Relaxed structures from a DFT study of the bcc Mo(110) / 3.6 C atoms per nm² / bcc Mo(110) junction

They can include metastable forms and reference structures, such as a clean host or a free molecule. Learned potentials proposed many of the starting structures, and made any amorphous part.

One of the parted halves (C2Mo40), relaxed in r2SCAN with the first 16 atoms held:
42
Lattice="7.7178 0 0 2.5726 7.2764 0 0 0 34" pbc="T T F"
Mo 1.511 0.629 24.539
Mo 6.657 1.538 24.539
Mo 4.084 2.448 24.539
Mo 1.511 3.357 24.539
Mo 6.657 4.267 24.539
Mo 4.084 5.177 24.539
Mo 9.229 6.086 24.539
Mo 6.657 6.996 24.539
Mo 5.37 0.629 26.767
Mo 2.798 1.538 26.767
Mo 7.943 2.448 26.767
Mo 5.37 3.357 26.767
Mo 2.798 4.267 26.767
Mo 7.943 5.177 26.767
Mo 5.37 6.086 26.767
Mo 2.798 6.996 26.767
C 1.937 0.025 16.766
C 6.707 4.192 17.101
Mo 5.538 5.847 17.735
Mo 5.338 0.593 17.948
Mo 2.729 1.465 17.859
Mo 7.842 2.577 17.905
Mo 5.154 3.165 17.909
Mo 2.837 4.283 17.949
Mo 8.192 5.312 17.912
Mo 2.887 7.038 17.858
Mo 4.089 5.162 20.028
Mo 6.663 6.983 20.029
Mo 1.51 0.63 20.065
Mo 6.645 1.544 20.053
Mo 1.507 3.367 20.053
Mo 6.656 4.266 20.098
Mo 4.046 2.428 20.156
Mo 9.26 6.115 20.159
Mo 5.367 0.631 22.328
Mo 2.795 1.538 22.318
Mo 7.945 2.442 22.307
Mo 5.374 3.36 22.303
Mo 2.795 4.268 22.329
Mo 7.939 5.174 22.304
Mo 5.369 6.086 22.302
Mo 2.8 6.996 22.317

One of the parted halves (CMo40), relaxed in r2SCAN with the first 16 atoms held:
41
Lattice="7.7178 0 0 2.5726 7.2764 0 0 0 34" pbc="T T F"
Mo 3.859 0 6.5
Mo 1.286 0.91 6.5
Mo 6.431 1.819 6.5
Mo 3.859 2.729 6.5
Mo 1.286 3.638 6.5
Mo 6.431 4.548 6.5
Mo 3.859 5.457 6.5
Mo 9.004 6.367 6.5
Mo 0 0 8.728
Mo 5.145 0.91 8.728
Mo 2.573 1.819 8.728
Mo 7.718 2.729 8.728
Mo 5.145 3.638 8.728
Mo 2.573 4.548 8.728
Mo 7.718 5.457 8.728
Mo 5.145 6.367 8.728
Mo 3.859 0 10.941
Mo 1.286 3.638 10.942
Mo 1.286 0.911 10.964
Mo 6.433 1.817 10.961
Mo 3.854 2.726 10.955
Mo 6.436 4.551 10.955
Mo 3.857 5.46 10.961
Mo 9.004 6.366 10.964
Mo 0 0 13.23
Mo 5.138 0.92 13.212
Mo 2.531 1.788 13.154
Mo 7.711 2.74 13.216
Mo 5.145 3.639 13.164
Mo 2.579 4.537 13.216
Mo 7.76 5.489 13.155
Mo 5.153 6.357 13.212
Mo 3.859 0.001 15.324
Mo 1.275 0.9 15.315
Mo 3.818 2.695 15.339
Mo 1.287 3.638 15.321
Mo 6.473 4.581 15.339
Mo 9.015 6.378 15.315
Mo 6.398 1.87 15.414
Mo 3.893 5.406 15.414
C 5.146 3.637 16.449

One of the parted halves (CMo40), relaxed in r2SCAN with the first 16 atoms held:
41
Lattice="7.7178 0 0 2.5726 7.2764 0 0 0 34" pbc="T T F"
Mo 1.511 0.629 24.539
Mo 6.657 1.538 24.539
Mo 4.084 2.448 24.539
Mo 1.511 3.357 24.539
Mo 6.657 4.267 24.539
Mo 4.084 5.177 24.539
Mo 9.229 6.086 24.539
Mo 6.657 6.996 24.539
Mo 5.37 0.629 26.767
Mo 2.798 1.538 26.767
Mo 7.943 2.448 26.767
Mo 5.37 3.357 26.767
Mo 2.798 4.267 26.767
Mo 7.943 5.177 26.767
Mo 5.37 6.086 26.767
Mo 2.798 6.996 26.767
C 6.657 4.267 16.819
Mo 5.37 0.629 17.942
Mo 7.909 2.498 17.854
Mo 5.329 3.324 17.928
Mo 2.797 4.267 17.946
Mo 7.984 5.21 17.928
Mo 5.404 6.035 17.854
Mo 2.787 1.528 17.952
Mo 2.808 7.006 17.952
Mo 1.511 0.629 20.039
Mo 6.649 1.548 20.055
Mo 4.042 2.417 20.112
Mo 1.505 3.369 20.051
Mo 6.657 4.267 20.103
Mo 4.091 5.165 20.051
Mo 9.271 6.117 20.112
Mo 6.664 6.986 20.056
Mo 5.37 0.629 22.326
Mo 2.798 1.54 22.303
Mo 7.944 2.445 22.307
Mo 5.366 3.354 22.312
Mo 2.798 4.267 22.326
Mo 7.947 5.18 22.312
Mo 5.369 6.088 22.307
Mo 2.798 6.994 22.303

One of the parted halves (C2Mo40), relaxed in r2SCAN with the first 16 atoms held:
42
Lattice="7.7178 0 0 2.5726 7.2764 0 0 0 34" pbc="T T F"
Mo 3.859 0 6.5
Mo 1.286 0.91 6.5
Mo 6.431 1.819 6.5
Mo 3.859 2.729 6.5
Mo 1.286 3.638 6.5
Mo 6.431 4.548 6.5
Mo 3.859 5.457 6.5
Mo 9.004 6.367 6.5
Mo 0 0 8.728
Mo 5.145 0.91 8.728
Mo 2.573 1.819 8.728
Mo 7.718 2.729 8.728
Mo 5.145 3.638 8.728
Mo 2.573 4.548 8.728
Mo 7.718 5.457 8.728
Mo 5.145 6.367 8.728
Mo 1.284 0.911 10.938
Mo 1.288 3.638 10.95
Mo 6.428 4.55 10.939
Mo 3.856 5.457 10.95
Mo 3.863 0.002 10.964
Mo 6.428 1.816 10.963
Mo 3.858 2.729 10.966
Mo 9.007 6.362 10.96
Mo 7.749 2.757 13.108
Mo 5.107 6.347 13.111
Mo 7.713 0.01 13.215
Mo 5.144 0.908 13.169
Mo 2.578 1.805 13.239
Mo 5.152 3.625 13.238
Mo 2.571 4.549 13.202
Mo 7.707 5.463 13.215
Mo 1.327 0.926 15.319
Mo 6.4 4.513 15.319
Mo 6.681 1.954 15.356
Mo 1.376 3.68 15.408
Mo 3.79 5.385 15.406
Mo 8.905 6.497 15.363
Mo 6.217 7.086 15.359
Mo 4.028 2.492 15.534
C 5.197 0.837 16.17
C 2.998 3.945 16.501

One of the parted halves (Mo40), relaxed in r2SCAN with the first 16 atoms held:
40
Lattice="7.7178 0 0 2.5726 7.2764 0 0 0 34" pbc="T T F"
Mo 1.511 0.629 24.539
Mo 6.657 1.538 24.539
Mo 4.084 2.448 24.539
Mo 1.511 3.357 24.539
Mo 6.657 4.267 24.539
Mo 4.084 5.177 24.539
Mo 9.229 6.086 24.539
Mo 6.657 6.996 24.539
Mo 5.37 0.629 26.767
Mo 2.798 1.538 26.767
Mo 7.943 2.448 26.767
Mo 5.37 3.357 26.767
Mo 2.798 4.267 26.767
Mo 7.943 5.177 26.767
Mo 5.37 6.086 26.767
Mo 2.798 6.996 26.767
Mo 5.37 0.629 17.953
Mo 2.798 1.538 17.953
Mo 7.942 2.448 17.952
Mo 5.371 3.357 17.953
Mo 2.797 4.267 17.953
Mo 7.943 5.177 17.952
Mo 5.37 6.086 17.953
Mo 2.798 6.996 17.952
Mo 1.512 0.629 20.068
Mo 6.657 1.538 20.068
Mo 4.084 2.448 20.069
Mo 1.511 3.357 20.068
Mo 6.657 4.267 20.068
Mo 4.084 5.177 20.068
Mo 9.23 6.086 20.068
Mo 6.656 6.995 20.068
Mo 5.37 0.628 22.31
Mo 2.798 1.539 22.31
Mo 7.942 2.447 22.31
Mo 5.371 3.358 22.31
Mo 2.797 4.267 22.31
Mo 7.944 5.177 22.31
Mo 5.37 6.086 22.31
Mo 2.798 6.996 22.31

One of the parted halves (C2Mo40), relaxed in r2SCAN with the first 16 atoms held:
42
Lattice="7.7178 0 0 2.5726 7.2764 0 0 0 34" pbc="T T F"
Mo 1.511 0.629 24.539
Mo 6.657 1.538 24.539
Mo 4.084 2.448 24.539
Mo 1.511 3.357 24.539
Mo 6.657 4.267 24.539
Mo 4.084 5.177 24.539
Mo 9.229 6.086 24.539
Mo 6.657 6.996 24.539
Mo 5.37 0.629 26.767
Mo 2.798 1.538 26.767
Mo 7.943 2.448 26.767
Mo 5.37 3.357 26.767
Mo 2.798 4.267 26.767
Mo 7.943 5.177 26.767
Mo 5.37 6.086 26.767
Mo 2.798 6.996 26.767
C 1.938 2.754 16.766
C 6.709 6.922 17.101
Mo 2.966 1.301 17.736
Mo 5.62 0.766 17.912
Mo 8.033 2.492 17.857
Mo 5.34 3.323 17.949
Mo 2.73 4.195 17.859
Mo 7.844 5.307 17.905
Mo 5.155 5.895 17.909
Mo 2.838 7.012 17.949
Mo 1.517 0.615 20.028
Mo 4.091 2.436 20.03
Mo 1.511 3.36 20.064
Mo 6.646 4.273 20.053
Mo 9.225 6.096 20.053
Mo 6.657 6.995 20.098
Mo 6.688 1.568 20.159
Mo 4.047 5.158 20.156
Mo 5.367 0.626 22.304
Mo 2.797 1.539 22.302
Mo 7.946 2.449 22.317
Mo 5.367 3.36 22.328
Mo 2.795 4.267 22.318
Mo 7.945 5.171 22.308
Mo 5.375 6.089 22.303
Mo 2.795 6.997 22.329
